Relaxed point defects in MgSi (P21/m)

Each is one defect in a periodic cell, named by the atoms that it adds and removes. Nearby atoms may have rearranged, and its site needn't be the most stable one. Unless it was free, the lattice is the bulk crystal's, which may come from another functional.

One Si vacancy (Mg36Si35), relaxed in r2SCAN:
71
Lattice="10.3334 0 -0.0224 0 10.8256 0 8.7869 21.6512 12.1534" pbc="T T T"
Mg 3.77 2.717 0.689
Mg 9.003 2.782 0.659
Mg 3.771 6.315 0.685
Mg 8.951 6.315 0.661
Mg 9.003 9.848 0.659
Mg 3.77 9.913 0.689
Si 6.338 6.315 1.536
Si 6.353 9.938 1.524
Si 6.353 13.517 1.524
Si 1.194 6.315 1.587
Si 1.224 9.977 1.582
Si 1.224 13.478 1.582
Si 2.4 4.5 2.491
Si 7.539 4.508 2.504
Si 2.4 8.129 2.491
Si 7.539 8.122 2.504
Si 7.59 11.728 2.487
Mg 10.261 11.728 3.207
Mg 10.129 8.145 3.313
Mg 4.936 11.728 3.338
Mg 10.129 15.311 3.313
Mg 4.937 8.117 3.367
Mg 4.937 15.338 3.367
Mg 12.712 9.996 4.518
Mg 12.712 13.459 4.518
Mg 7.548 9.94 4.705
Mg 7.548 13.515 4.705
Mg 7.535 17.141 4.719
Mg 12.692 17.141 4.665
Si 10.175 9.927 5.534
Si 10.175 13.528 5.534
Si 4.979 13.523 5.583
Si 4.972 17.141 5.597
Si 10.142 17.141 5.574
Si 4.979 20.758 5.583
Si 8.999 11.728 6.521
Si 14.15 11.728 6.548
Si 8.979 15.325 6.549
Si 14.135 15.322 6.527
Si 8.979 18.956 6.549
Si 14.135 18.959 6.527
Mg 6.42 15.33 7.428
Mg 11.588 15.328 7.399
Mg 6.42 18.951 7.428
Mg 11.588 18.953 7.399
Mg 6.442 22.553 7.441
Mg 11.603 22.553 7.376
Mg 14.155 17.141 8.742
Mg 9.006 17.141 8.772
Mg 9.027 20.747 8.783
Mg 14.199 20.749 8.767
Mg 9.027 24.36 8.783
Mg 14.199 24.358 8.767
Si 16.701 17.141 9.553
Si 16.766 20.747 9.638
Si 11.58 20.756 9.645
Si 11.58 24.351 9.645
Si 16.766 24.36 9.638
Si 11.564 27.966 9.635
Si 12.762 18.941 10.613
Si 17.933 18.9 10.572
Si 12.801 22.553 10.588
Si 17.991 22.553 10.606
Si 12.762 26.165 10.613
Si 17.933 26.206 10.572
Mg 15.342 26.176 11.448
Mg 15.342 29.756 11.448
Mg 15.376 22.553 11.464
Mg 10.224 22.553 11.61
Mg 10.136 26.141 11.562
Mg 10.136 29.791 11.562
